Relaxed point defects in CaTi3O7 (Pnma)

Each is one defect in a periodic cell, named by the atoms that it adds and removes. Nearby atoms may have rearranged, and its site needn't be the most stable one. Unless it was free, the lattice is the bulk crystal's, which may come from another functional.

Bi in place of one Ca atom (BiCa7O56Ti24, charge +3), loosely relaxed in HSE06:
88
Lattice="0 0 -10.7504 10.282 0 -5.3752 0 -10.5528 -5.3752" pbc="T T T"
O 10.006 -9.542 -20.015
Ti 8.393 -10.28 -19.928
O 7.532 -9.285 -18.565
Ti 8.15 -7.916 -17.218
O 9.813 -7.916 -17.157
O 2.23 -9.209 -16.342
O 7.493 -9.288 -15.971
O 7.494 -6.543 -15.971
O 7.894 -3.988 -15.85
Bi 0.901 -7.916 -15.149
Ti 3.237 -10.355 -14.983
Ti 3.236 -5.478 -14.984
O 4.797 -9.826 -14.857
O 4.794 -6.01 -14.854
O 9.974 -9.857 -14.695
O 9.974 -5.975 -14.695
Ti 8.392 -10.344 -14.586
Ti 8.393 -5.488 -14.586
O 5.615 -2.622 -14.455
Ti 7.276 -2.624 -14.541
Ca 5.973 -7.917 -14.436
O 2.218 -9.198 -13.689
O 2.215 -6.637 -13.689
O 2.752 -4.061 -13.724
O 7.939 -3.994 -13.28
O 7.974 -1.221 -13.308
O 7.619 -9.259 -13.114
O 7.618 -6.574 -13.114
O 4.666 -7.92 -12.42
Ca 4.363 -2.647 -12.424
Ti 3.009 -7.917 -12.316
Ti 1.873 -5.05 -12.298
O 0.29 -4.584 -12.224
O 5.5 -4.58 -11.99
O 5.473 -0.71 -11.99
Ti 7.083 -5.053 -11.893
Ti 7.054 -0.232 -11.885
Ti 8.222 -7.916 -11.818
Ca 9.468 -2.632 -11.775
O 9.957 -7.915 -11.554
O 2.401 -9.297 -11.071
O 2.405 -6.535 -11.071
O 2.754 -3.984 -10.924
O 2.796 -1.217 -10.92
O 7.549 -9.249 -10.566
O 7.549 -6.583 -10.567
O 7.895 -1.291 -10.475
O 7.934 -4.081 -10.43
Ca 0.781 -7.916 -9.786
O 0.449 -2.582 -9.743
Ti 2.108 -2.621 -9.661
Ti 3.224 -10.364 -9.62
Ti 3.226 -5.469 -9.619
O 4.798 -9.868 -9.508
O 4.8 -5.963 -9.505
O 10.003 -6.29 -9.265
Ti 8.391 -5.551 -9.177
Ti 7.276 -2.655 -9.166
Ca 5.904 -7.916 -9.095
O 5.615 -2.655 -9.079
O 2.701 -3.983 -8.35
O 2.753 -1.219 -8.349
O 2.344 -9.302 -8.204
O 2.343 -6.531 -8.204
O 7.975 -4.058 -7.933
O 7.938 -1.285 -7.905
O 7.53 -6.547 -7.815
O 4.642 -7.916 -7.059
Ti 2.984 -7.917 -7.028
Ca 4.363 -2.632 -7.048
Ti 1.862 -5.033 -6.945
O 0.29 -0.696 -6.851
Ti 1.873 -0.23 -6.924
O 0.279 -4.586 -6.802
O 5.473 -4.568 -6.611
O 5.502 -0.701 -6.613
Ti 7.054 -5.047 -6.509
Ti 7.085 -0.226 -6.517
Ca 9.469 -2.647 -6.399
O 2.23 -6.623 -5.591
O 2.796 -4.063 -5.545
O 2.754 -1.295 -5.549
O 7.938 -1.199 -5.054
O 0.448 -2.698 -4.368
Ti 2.108 -2.659 -4.286
O 2.699 -1.297 -2.975
Ti 1.862 -0.248 -1.568
O 0.279 -0.692 -1.424

Bi in place of one Ca atom (BiCa7O56Ti24, charge +2, atomic moments summing to 0.9 μB), loosely relaxed in HSE06:
88
Lattice="0 0 -10.7504 10.282 0 -5.3752 0 -10.5528 -5.3752" pbc="T T T"
O 9.978 -9.721 -20.066
Ti 8.352 -10.315 -19.953
O 7.529 -9.284 -18.567
Ti 8.155 -7.915 -17.236
O 9.82 -7.916 -17.185
O 2.301 -9.242 -16.361
O 7.489 -9.281 -15.985
O 7.49 -6.55 -15.984
O 7.89 -3.999 -15.859
Bi 0.811 -7.914 -15.139
Ti 3.24 -10.349 -14.964
Ti 3.239 -5.483 -14.964
O 4.813 -9.844 -14.862
O 4.812 -5.99 -14.859
O 9.962 -9.842 -14.695
O 9.962 -5.991 -14.695
Ti 8.381 -10.335 -14.598
Ti 8.382 -5.497 -14.597
Ti 7.262 -2.64 -14.551
Ca 5.952 -7.917 -14.462
O 5.6 -2.638 -14.458
O 2.756 -4.029 -13.71
O 2.299 -9.25 -13.614
O 2.298 -6.583 -13.614
O 7.937 -4.003 -13.292
O 7.95 -1.244 -13.312
O 7.577 -9.264 -13.143
O 7.576 -6.569 -13.144
O 4.7 -7.919 -12.403
Ca 4.346 -2.639 -12.411
Ti 3.037 -7.917 -12.309
Ti 1.906 -5.052 -12.282
O 0.319 -4.58 -12.204
O 5.477 -4.579 -12.011
O 5.467 -0.705 -11.996
Ti 7.059 -5.053 -11.912
Ti 7.05 -0.226 -11.896
Ti 8.165 -7.916 -11.843
Ca 9.483 -2.633 -11.78
O 9.881 -7.915 -11.614
O 2.411 -9.289 -11.033
O 2.414 -6.544 -11.034
O 2.785 -3.992 -10.9
O 2.799 -1.242 -10.899
O 7.508 -9.261 -10.591
O 7.508 -6.571 -10.591
O 7.895 -4.048 -10.458
O 7.891 -1.28 -10.485
Ca 0.8 -7.916 -9.775
O 0.451 -2.607 -9.737
Ti 3.235 -10.352 -9.6
Ti 3.234 -5.48 -9.6
Ti 2.115 -2.63 -9.645
O 4.818 -9.871 -9.492
O 4.817 -5.961 -9.491
O 9.976 -6.111 -9.314
Ti 8.351 -5.517 -9.202
Ti 7.261 -2.639 -9.176
Ca 5.905 -7.916 -9.096
O 5.6 -2.64 -9.083
O 2.72 -3.995 -8.334
O 2.756 -1.251 -8.335
O 2.348 -9.292 -8.198
O 2.347 -6.541 -8.198
O 7.95 -4.035 -7.937
O 7.937 -1.276 -7.917
O 7.527 -6.548 -7.818
Ti 3.009 -7.917 -6.996
O 4.669 -7.916 -7.049
Ca 4.346 -2.64 -7.036
Ti 1.888 -5.043 -6.921
Ti 1.907 -0.227 -6.906
O 0.301 -4.589 -6.798
O 0.32 -0.699 -6.829
O 5.467 -4.575 -6.62
O 5.477 -0.702 -6.635
Ti 7.05 -5.054 -6.521
Ti 7.06 -0.227 -6.536
Ca 9.483 -2.647 -6.404
O 2.302 -6.59 -5.611
O 2.798 -4.038 -5.525
O 2.784 -1.288 -5.524
O 7.898 -1.231 -5.083
O 0.451 -2.674 -4.361
Ti 2.114 -2.651 -4.269
O 2.719 -1.285 -2.959
Ti 1.889 -0.237 -1.545
O 0.301 -0.69 -1.42

Bi in place of one Ca atom (BiCa7O56Ti24, charge +1), loosely relaxed in HSE06:
88
Lattice="0 0 -10.7504 10.282 0 -5.3752 0 -10.5528 -5.3752" pbc="T T T"
O 9.922 -9.839 -20.091
Ti 8.313 -10.346 -19.966
O 7.524 -9.283 -18.556
Ti 8.158 -7.913 -17.243
O 9.827 -7.914 -17.192
O 2.364 -9.271 -16.365
O 7.492 -9.276 -15.984
O 7.493 -6.551 -15.985
O 7.892 -4.006 -15.858
Bi 0.764 -7.913 -15.1
Ti 3.248 -10.341 -14.948
O 4.829 -9.847 -14.868
O 4.829 -5.98 -14.868
Ti 3.248 -5.486 -14.946
O 9.957 -9.828 -14.686
O 9.958 -5.999 -14.686
Ti 8.377 -10.326 -14.595
Ti 8.378 -5.502 -14.595
Ca 5.944 -7.914 -14.474
O 5.589 -2.649 -14.454
Ti 7.251 -2.65 -14.55
O 2.761 -4.005 -13.689
O 2.374 -9.287 -13.552
O 2.375 -6.541 -13.551
O 7.936 -4.008 -13.294
O 7.93 -1.267 -13.302
O 7.554 -9.266 -13.157
O 7.553 -6.561 -13.158
O 4.726 -7.914 -12.389
Ca 4.339 -2.633 -12.395
Ti 3.061 -7.915 -12.296
Ti 1.932 -5.046 -12.258
O 0.342 -4.575 -12.183
O 5.456 -4.581 -12.025
O 5.468 -0.706 -11.993
Ti 7.04 -5.052 -11.918
Ti 7.049 -0.222 -11.897
Ti 8.127 -7.913 -11.845
Ca 9.492 -2.632 -11.774
O 9.827 -7.914 -11.633
O 2.42 -9.282 -10.998
O 2.422 -6.545 -10.998
O 2.809 -3.995 -10.871
O 2.802 -1.262 -10.877
O 7.463 -9.267 -10.606
O 7.464 -6.558 -10.605
O 7.858 -4.014 -10.478
O 7.894 -1.269 -10.484
Ca 0.816 -7.913 -9.755
O 0.455 -2.629 -9.724
Ti 3.24 -10.341 -9.573
Ti 3.24 -5.486 -9.572
Ti 2.119 -2.633 -9.624
O 4.828 -9.87 -9.465
O 4.828 -5.957 -9.466
O 9.922 -5.987 -9.34
Ti 8.314 -5.482 -9.213
Ti 7.25 -2.624 -9.175
Ca 5.909 -7.914 -9.082
O 5.588 -2.624 -9.078
O 2.736 -3.999 -8.312
O 2.759 -1.27 -8.316
O 2.351 -9.282 -8.183
O 2.351 -6.546 -8.183
O 7.93 -4.006 -7.927
O 7.934 -1.266 -7.919
O 7.523 -6.545 -7.805
Ti 3.025 -7.914 -6.953
O 4.689 -7.914 -7.028
Ca 4.339 -2.641 -7.019
Ti 1.909 -5.045 -6.895
Ti 1.934 -0.229 -6.881
O 0.32 -4.58 -6.789
O 0.343 -0.701 -6.809
O 5.468 -4.568 -6.619
O 5.455 -0.693 -6.649
Ti 7.05 -5.053 -6.522
Ti 7.039 -0.223 -6.542
Ca 9.492 -2.644 -6.399
O 2.365 -6.556 -5.615
O 2.801 -4.014 -5.502
O 2.809 -1.281 -5.494
O 7.86 -1.261 -5.103
O 0.454 -2.647 -4.349
Ti 2.119 -2.644 -4.247
O 2.735 -1.275 -2.938
Ti 1.91 -0.23 -1.519
O 0.321 -0.696 -1.414

Ga in place of one Ca atom (Ca7GaO56Ti24, charge +1), loosely relaxed in r2SCAN:
88
Lattice="0 0 -10.7504 10.282 0 -5.3752 0 -10.5528 -5.3752" pbc="T T T"
O 10.033 -9.398 -20.203
Ti 8.507 -10.226 -19.999
O 7.611 -9.269 -18.593
Ti 8.214 -7.916 -17.229
O 9.88 -7.917 -17.046
O 2.133 -9.189 -16.307
O 7.492 -9.291 -16.007
O 7.494 -6.54 -16.007
O 7.902 -3.975 -15.888
Ti 3.124 -10.283 -14.917
O 4.729 -9.8 -14.943
O 4.727 -6.034 -14.943
Ti 3.122 -5.551 -14.917
O 9.979 -9.891 -14.685
O 9.979 -5.941 -14.684
Ti 8.372 -10.363 -14.618
Ti 8.372 -5.468 -14.618
Ti 7.3 -2.59 -14.567
Ca 5.906 -7.916 -14.509
O 5.616 -2.585 -14.46
O 2.742 -4.019 -13.673
O 2.355 -9.286 -13.474
O 2.35 -6.549 -13.474
O 7.941 -3.978 -13.31
O 8.032 -1.224 -13.339
O 7.521 -9.283 -13.189
O 7.52 -6.548 -13.19
O 4.724 -7.915 -12.387
Ca 4.339 -2.62 -12.4
Ti 3.035 -7.917 -12.258
Ti 1.917 -5.074 -12.227
O 0.288 -4.642 -12.231
O 5.484 -4.54 -11.974
O 5.489 -0.697 -12.04
Ti 8.13 -7.915 -11.932
O 9.874 -7.916 -11.918
Ti 7.083 -5.039 -11.91
Ti 7.094 -0.225 -11.945
Ca 9.494 -2.605 -11.809
O 2.404 -9.29 -10.929
O 2.404 -6.544 -10.929
O 2.798 -3.973 -10.855
O 2.737 -1.21 -10.864
O 7.532 -9.255 -10.621
O 7.533 -6.577 -10.622
O 7.985 -4.075 -10.478
O 7.902 -1.304 -10.513
Ca 0.809 -7.917 -9.652
O 0.409 -2.606 -9.709
Ti 2.097 -2.621 -9.604
Ti 3.245 -10.364 -9.548
O 4.846 -9.87 -9.452
O 10.035 -6.425 -9.455
O 4.845 -5.963 -9.452
Ti 3.244 -5.471 -9.547
Ti 8.505 -5.603 -9.249
Ti 7.3 -2.688 -9.192
Ca 5.943 -7.916 -9.07
O 5.616 -2.692 -9.083
O 2.685 -3.995 -8.282
O 2.745 -1.262 -8.298
O 2.362 -9.285 -8.139
O 2.359 -6.549 -8.139
O 8.035 -4.054 -7.964
O 7.941 -1.3 -7.935
O 7.612 -6.562 -7.843
O 4.687 -7.917 -6.983
Ca 4.341 -2.66 -7.024
Ti 3 -7.917 -6.926
Ti 1.83 -5.067 -6.876
O 0.29 -0.639 -6.86
Ti 1.919 -0.208 -6.852
O 0.221 -4.612 -6.78
O 5.492 -4.582 -6.665
Ti 7.097 -5.053 -6.57
O 5.487 -0.74 -6.594
Ti 7.086 -0.24 -6.533
Ca 9.495 -2.674 -6.432
O 2.131 -6.644 -5.556
O 2.734 -4.071 -5.488
O 2.8 -1.309 -5.48
O 7.99 -1.203 -5.102
Ga 0.623 -7.913 -4.929
O 0.408 -2.672 -4.335
Ti 2.095 -2.66 -4.229
O 2.683 -1.286 -2.907
Ti 1.831 -0.214 -1.5
O 0.221 -0.667 -1.402

Ga in place of one Ca atom (Ca7GaO56Ti24, charge -1), loosely relaxed in r2SCAN:
88
Lattice="0 0 -10.7504 10.282 0 -5.3752 0 -10.5528 -5.3752" pbc="T T T"
O 9.99 -9.963 -20.125
Ti 8.373 -10.369 -19.993
O 7.567 -9.286 -18.559
Ti 8.185 -7.916 -17.245
O 9.858 -7.916 -17.073
O 2.473 -9.313 -16.4
O 7.473 -9.276 -15.996
O 7.473 -6.557 -15.995
O 7.872 -4.008 -15.875
Ti 3.241 -10.339 -14.947
O 4.86 -9.889 -14.853
O 4.859 -5.945 -14.853
Ti 3.24 -5.493 -14.948
O 9.968 -9.873 -14.7
O 9.969 -5.96 -14.7
Ti 8.359 -10.336 -14.61
Ti 8.36 -5.497 -14.61
Ti 7.235 -2.647 -14.563
Ca 5.925 -7.917 -14.488
O 5.549 -2.645 -14.466
O 2.731 -3.976 -13.681
O 2.424 -9.322 -13.523
O 2.423 -6.51 -13.523
O 7.93 -4.005 -13.307
O 7.925 -1.298 -13.302
O 7.511 -9.283 -13.199
O 7.51 -6.549 -13.199
O 4.727 -7.915 -12.398
Ca 4.314 -2.635 -12.389
Ti 3.034 -7.915 -12.317
Ti 1.915 -5.062 -12.258
O 0.301 -4.588 -12.171
O 5.433 -4.58 -12.017
O 5.44 -0.688 -12.032
Ti 8.156 -7.915 -11.899
O 9.843 -7.917 -11.898
Ti 7.037 -5.064 -11.92
Ti 7.048 -0.213 -11.926
Ca 9.474 -2.64 -11.791
O 2.386 -9.277 -10.979
O 2.386 -6.556 -10.979
O 2.807 -4.007 -10.873
O 2.794 -1.305 -10.879
O 7.486 -9.283 -10.63
O 7.489 -6.55 -10.628
O 7.858 -3.984 -10.509
O 7.872 -1.272 -10.5
Ca 0.815 -7.916 -9.66
O 0.413 -2.659 -9.719
Ti 3.233 -10.326 -9.576
Ti 3.233 -5.507 -9.575
Ti 2.103 -2.645 -9.619
O 4.844 -9.852 -9.481
O 4.844 -5.982 -9.481
O 9.991 -5.87 -9.374
Ti 8.375 -5.464 -9.241
Ti 7.236 -2.632 -9.188
Ca 5.975 -7.917 -9.1
O 5.549 -2.634 -9.091
O 2.752 -4.013 -8.313
O 2.73 -1.304 -8.305
O 2.343 -9.27 -8.194
O 2.342 -6.562 -8.193
O 7.926 -3.981 -7.927
O 7.929 -1.274 -7.932
O 7.565 -6.547 -7.809
O 4.744 -7.917 -7.03
Ca 4.314 -2.643 -7.014
Ti 3.053 -7.917 -6.911
Ti 1.921 -5.063 -6.888
Ti 1.915 -0.218 -6.883
O 0.311 -4.581 -6.795
O 0.301 -0.693 -6.795
O 5.442 -4.591 -6.657
Ti 7.049 -5.067 -6.55
O 5.431 -0.697 -6.641
Ti 7.036 -0.214 -6.545
Ca 9.474 -2.64 -6.416
O 2.473 -6.518 -5.65
O 2.793 -3.973 -5.505
O 2.807 -1.273 -5.497
O 7.858 -1.297 -5.135
Ga 0.598 -7.916 -4.392
O 0.412 -2.621 -4.343
Ti 2.102 -2.635 -4.244
O 2.749 -1.267 -2.938
Ti 1.92 -0.215 -1.514
O 0.311 -0.699 -1.418

Ga in place of one Ca atom (Ca7GaO56Ti24, charge +1), loosely relaxed in HSE06:
88
Lattice="0 0 -10.7504 10.282 0 -5.3752 0 -10.5528 -5.3752" pbc="T T T"
O 10.002 -9.391 -20.199
Ti 8.5 -10.216 -19.998
O 7.599 -9.277 -18.593
Ti 8.187 -7.916 -17.229
O 9.831 -7.916 -17.04
O 2.105 -9.188 -16.314
O 7.482 -9.297 -16.008
O 7.483 -6.534 -16.008
O 7.916 -3.981 -15.881
O 4.689 -9.774 -14.957
O 4.687 -6.059 -14.956
Ti 3.108 -10.272 -14.924
Ti 3.106 -5.561 -14.922
O 9.942 -9.865 -14.677
O 9.943 -5.968 -14.676
Ti 8.36 -10.353 -14.613
Ti 8.36 -5.479 -14.613
Ti 7.329 -2.592 -14.56
Ca 5.885 -7.916 -14.498
O 5.667 -2.583 -14.448
O 2.758 -4.022 -13.681
O 2.347 -9.297 -13.472
O 2.343 -6.538 -13.472
O 7.954 -3.987 -13.307
O 8.05 -1.216 -13.34
O 7.513 -9.283 -13.176
O 7.511 -6.55 -13.177
O 4.679 -7.916 -12.398
Ca 4.357 -2.621 -12.413
Ti 3.011 -7.917 -12.268
Ti 1.93 -5.061 -12.232
O 0.325 -4.614 -12.234
O 5.521 -4.519 -11.963
O 5.528 -0.722 -12.036
Ti 8.111 -7.916 -11.917
O 9.835 -7.915 -11.892
Ti 7.095 -5.031 -11.903
Ti 7.109 -0.235 -11.942
Ca 9.511 -2.604 -11.796
O 2.394 -9.296 -10.939
O 2.395 -6.538 -10.939
O 2.812 -3.976 -10.854
O 2.746 -1.203 -10.868
O 7.52 -9.261 -10.617
O 7.521 -6.572 -10.618
O 7.999 -4.082 -10.47
O 7.917 -1.298 -10.506
Ca 0.794 -7.916 -9.676
O 0.455 -2.606 -9.719
Ti 3.231 -10.353 -9.552
Ti 3.231 -5.48 -9.551
Ti 2.12 -2.617 -9.611
O 4.81 -9.849 -9.456
O 4.81 -5.983 -9.455
O 10.002 -6.436 -9.449
Ti 8.499 -5.614 -9.248
Ti 7.329 -2.686 -9.185
Ca 5.921 -7.916 -9.056
O 5.668 -2.694 -9.072
O 2.698 -3.997 -8.289
O 2.759 -1.258 -8.307
O 2.343 -9.29 -8.141
O 2.342 -6.544 -8.14
O 8.051 -4.063 -7.965
O 7.955 -1.292 -7.932
O 7.598 -6.554 -7.843
O 4.635 -7.917 -6.99
Ca 4.358 -2.658 -7.037
Ti 2.97 -7.918 -6.931
Ti 1.84 -5.057 -6.881
O 0.326 -0.666 -6.864
Ti 1.931 -0.22 -6.858
O 0.255 -4.587 -6.789
O 5.529 -4.558 -6.661
Ti 7.11 -5.044 -6.567
O 5.524 -0.762 -6.585
Ti 7.098 -0.248 -6.527
Ca 9.512 -2.675 -6.419
O 2.104 -6.646 -5.563
O 2.745 -4.078 -5.492
O 2.812 -1.305 -5.479
O 8.003 -1.198 -5.094
Ga 0.59 -7.914 -4.922
O 0.454 -2.675 -4.345
Ti 2.119 -2.664 -4.236
O 2.696 -1.283 -2.915
Ti 1.841 -0.223 -1.506
O 0.255 -0.692 -1.412

Ga in place of one Ca atom (Ca7GaO56Ti24, charge -1), relaxed in HSE06:
88
Lattice="0 0 -10.7504 10.282 0 -5.3752 0 -10.5528 -5.3752" pbc="T T T"
O 9.964 -10.057 -20.125
Ti 8.356 -10.383 -19.99
O 7.561 -9.294 -18.551
Ti 8.159 -7.915 -17.239
O 9.812 -7.916 -17.067
O 2.492 -9.326 -16.421
O 7.456 -9.278 -15.996
O 7.455 -6.554 -15.995
O 7.879 -4.018 -15.863
Ti 3.231 -10.332 -14.953
Ti 3.23 -5.5 -14.954
O 4.827 -9.874 -14.861
O 4.827 -5.959 -14.861
O 9.927 -9.84 -14.685
O 9.926 -5.99 -14.685
Ti 8.342 -10.32 -14.602
Ti 8.341 -5.512 -14.602
Ti 7.248 -2.658 -14.554
Ca 5.902 -7.917 -14.478
O 5.583 -2.654 -14.454
O 2.741 -3.979 -13.691
O 2.437 -9.331 -13.512
O 2.436 -6.501 -13.514
O 7.935 -4.017 -13.304
O 7.923 -1.304 -13.298
O 7.481 -9.287 -13.192
O 7.479 -6.545 -13.192
O 4.695 -7.917 -12.397
Ca 4.328 -2.636 -12.401
Ti 3.024 -7.916 -12.318
Ti 1.933 -5.05 -12.26
O 0.342 -4.564 -12.169
O 5.456 -4.562 -12.007
O 5.47 -0.709 -12.025
Ti 8.12 -7.915 -11.9
O 9.779 -7.916 -11.921
Ti 7.038 -5.057 -11.915
Ti 7.054 -0.22 -11.919
Ca 9.489 -2.641 -11.774
O 2.378 -9.28 -10.985
O 2.38 -6.552 -10.985
O 2.825 -4.013 -10.874
O 2.805 -1.302 -10.88
O 7.483 -9.294 -10.628
O 7.482 -6.538 -10.627
O 7.849 -3.973 -10.502
O 7.882 -1.261 -10.489
Ca 0.801 -7.915 -9.674
O 0.462 -2.674 -9.732
Ti 3.228 -10.315 -9.581
Ti 3.23 -5.517 -9.581
Ti 2.129 -2.648 -9.628
O 4.817 -9.828 -9.492
O 4.817 -6.006 -9.491
O 9.963 -5.775 -9.373
Ti 8.355 -5.45 -9.239
Ti 7.248 -2.62 -9.178
Ca 5.966 -7.917 -9.092
O 5.583 -2.622 -9.079
O 2.772 -4.017 -8.323
O 2.739 -1.301 -8.316
O 2.334 -9.276 -8.2
O 2.334 -6.556 -8.2
O 7.922 -3.975 -7.922
O 7.936 -1.262 -7.929
O 7.559 -6.539 -7.802
O 4.705 -7.918 -7.052
Ca 4.328 -2.643 -7.026
Ti 3.038 -7.917 -6.922
Ti 1.938 -5.053 -6.899
Ti 1.932 -0.229 -6.884
O 0.353 -4.552 -6.812
O 0.342 -0.716 -6.793
O 5.47 -4.57 -6.65
O 5.456 -0.717 -6.632
Ti 7.054 -5.06 -6.544
Ti 7.038 -0.223 -6.54
Ca 9.49 -2.64 -6.399
O 2.494 -6.506 -5.673
O 2.804 -3.977 -5.506
O 2.825 -1.267 -5.498
O 7.851 -1.306 -5.127
O 0.461 -2.609 -4.356
Ga 0.566 -7.915 -4.347
Ti 2.128 -2.632 -4.252
O 2.77 -1.262 -2.948
Ti 1.938 -0.226 -1.523
O 0.354 -0.728 -1.435

Ga in place of one Ca atom (Ca7GaO56Ti24, atomic moments summing to 0.9 μB), loosely relaxed in HSE06:
88
Lattice="0 0 -10.7504 10.282 0 -5.3752 0 -10.5528 -5.3752" pbc="T T T"
O 10.127 -9.276 -20.173
Ti 8.636 -10.246 -19.973
O 7.553 -9.271 -18.522
Ti 8.169 -7.944 -17.228
O 9.821 -7.939 -17.036
O 2.161 -9.2 -16.346
O 7.48 -9.3 -15.969
O 7.446 -6.547 -16.008
O 7.913 -4.009 -15.875
O 4.695 -9.778 -14.961
O 4.676 -6.077 -14.957
Ti 3.112 -10.266 -14.939
Ti 3.1 -5.565 -14.922
O 9.966 -9.89 -14.681
O 9.916 -5.992 -14.667
Ti 8.372 -10.361 -14.608
Ti 8.33 -5.501 -14.609
Ti 7.303 -2.585 -14.559
Ca 5.904 -7.932 -14.499
O 5.632 -2.599 -14.461
O 2.751 -4.022 -13.684
O 2.386 -9.303 -13.467
O 2.342 -6.536 -13.468
O 7.939 -4.016 -13.312
O 7.989 -1.291 -13.285
O 7.533 -9.285 -13.194
O 7.469 -6.558 -13.175
O 4.679 -7.909 -12.396
Ca 4.366 -2.611 -12.427
Ti 3.013 -7.918 -12.266
Ti 1.935 -5.055 -12.226
O 0.335 -4.594 -12.211
O 5.502 -4.523 -11.962
O 5.496 -0.704 -12.029
Ti 8.106 -7.938 -11.909
O 9.842 -7.878 -11.903
Ti 7.08 -5.039 -11.908
Ti 7.089 -0.226 -11.949
Ca 9.47 -2.599 -11.811
O 2.382 -9.298 -10.946
O 2.392 -6.538 -10.937
O 2.827 -3.984 -10.853
O 2.745 -1.214 -10.873
O 7.51 -9.237 -10.664
O 7.523 -6.556 -10.618
O 7.978 -4.063 -10.478
O 7.914 -1.296 -10.493
Ca 0.774 -7.924 -9.683
O 0.467 -2.616 -9.717
Ti 3.219 -10.353 -9.559
Ti 2.132 -2.623 -9.614
O 4.797 -9.856 -9.46
O 10.019 -6.318 -9.481
Ti 3.246 -5.494 -9.55
O 4.815 -6.025 -9.45
Ti 8.477 -5.587 -9.253
Ti 7.325 -2.669 -9.179
Ca 5.984 -7.966 -9.067
O 5.66 -2.685 -9.068
O 2.723 -4 -8.29
O 2.759 -1.261 -8.315
O 2.337 -9.29 -8.157
O 2.338 -6.537 -8.145
O 8.046 -4.049 -7.959
O 7.957 -1.291 -7.927
O 7.61 -6.547 -7.839
O 4.632 -7.914 -6.995
Ca 4.376 -2.638 -7.033
Ti 2.968 -7.923 -6.94
Ti 1.849 -5.049 -6.889
O 0.323 -0.676 -6.898
Ti 1.929 -0.222 -6.872
O 0.272 -4.552 -6.815
O 5.53 -4.551 -6.664
Ti 7.109 -5.052 -6.564
O 5.509 -0.724 -6.599
Ti 7.098 -0.235 -6.501
Ca 9.479 -2.667 -6.401
O 2.109 -6.638 -5.568
O 2.749 -4.077 -5.491
O 2.801 -1.306 -5.49
O 7.95 -1.264 -5.118
Ga 0.566 -7.852 -4.926
O 0.452 -2.676 -4.357
Ti 2.115 -2.664 -4.242
O 2.688 -1.283 -2.921
Ti 1.842 -0.219 -1.505
O 0.258 -0.695 -1.391

Sb in place of one Ti atom (Ca8O56SbTi23, charge +1), loosely relaxed in r2SCAN:
88
Lattice="0 0 -10.7504 10.282 0 -5.3752 0 -10.5528 -5.3752" pbc="T T T"
O 10.002 -9.885 -20.08
Ti 8.384 -10.343 -19.988
O 7.567 -9.274 -18.566
Ti 8.21 -7.913 -17.256
O 9.898 -7.915 -17.142
O 2.41 -9.285 -16.375
O 7.514 -9.274 -15.994
O 7.516 -6.552 -15.994
O 7.858 -3.994 -15.876
Ca 0.768 -7.916 -15.136
Ti 3.244 -10.35 -14.98
Ti 3.242 -5.486 -14.979
O 4.829 -9.833 -14.831
O 4.829 -5.997 -14.83
O 10.007 -9.91 -14.72
O 10.007 -5.918 -14.719
Ti 8.391 -10.361 -14.61
Ti 8.39 -5.465 -14.609
Ti 7.215 -2.633 -14.568
Ca 6.034 -7.914 -14.526
O 5.524 -2.639 -14.476
O 2.695 -4.023 -13.695
O 2.357 -9.248 -13.549
O 2.355 -6.588 -13.547
O 7.907 -3.991 -13.302
O 7.913 -1.277 -13.312
O 7.567 -9.281 -13.2
O 7.566 -6.546 -13.199
Ca 4.343 -2.634 -12.392
Sb 3.128 -7.918 -12.301
O 4.966 -7.916 -12.341
Ti 1.866 -5.022 -12.269
O 0.265 -4.556 -12.171
O 5.411 -4.612 -12.025
O 5.429 -0.661 -12.014
Ti 8.181 -7.914 -11.892
Ti 7.025 -5.077 -11.924
Ti 7.046 -0.205 -11.924
O 9.874 -7.914 -11.821
Ca 9.423 -2.666 -11.797
O 2.414 -9.251 -11.017
O 2.414 -6.586 -11.015
O 2.751 -4.021 -10.877
O 2.8 -1.291 -10.883
O 7.501 -9.27 -10.62
O 7.504 -6.557 -10.62
O 7.849 -4.006 -10.504
O 7.859 -1.28 -10.501
O 0.394 -2.633 -9.722
Ti 3.243 -10.356 -9.555
Ca 0.764 -7.916 -9.645
Ti 3.243 -5.483 -9.554
Ti 2.076 -2.64 -9.626
O 4.84 -9.864 -9.484
O 4.842 -5.968 -9.483
O 10.003 -5.943 -9.33
Ti 8.385 -5.482 -9.237
Ti 7.214 -2.64 -9.193
Ca 5.988 -7.915 -9.118
O 5.524 -2.637 -9.102
O 2.739 -3.998 -8.313
O 2.698 -1.261 -8.321
O 2.358 -9.281 -8.196
O 2.356 -6.558 -8.196
O 7.915 -3.996 -7.937
O 7.905 -1.282 -7.929
O 7.567 -6.552 -7.815
O 4.739 -7.917 -7.034
Ca 4.343 -2.645 -7.017
Ti 3.057 -7.919 -6.937
Ti 1.902 -5.061 -6.893
Ti 1.868 -0.263 -6.896
O 0.296 -4.595 -6.792
O 0.267 -0.726 -6.799
O 5.429 -4.616 -6.641
O 5.41 -0.664 -6.649
Ti 7.046 -5.068 -6.549
Ti 7.023 -0.196 -6.55
Ca 9.421 -2.612 -6.423
O 2.411 -6.552 -5.624
O 2.798 -3.993 -5.507
O 2.752 -1.264 -5.504
O 7.849 -1.267 -5.129
O 0.394 -2.647 -4.346
Ti 2.075 -2.643 -4.25
O 2.74 -1.287 -2.937
Ti 1.902 -0.224 -1.517
O 0.296 -0.687 -1.418
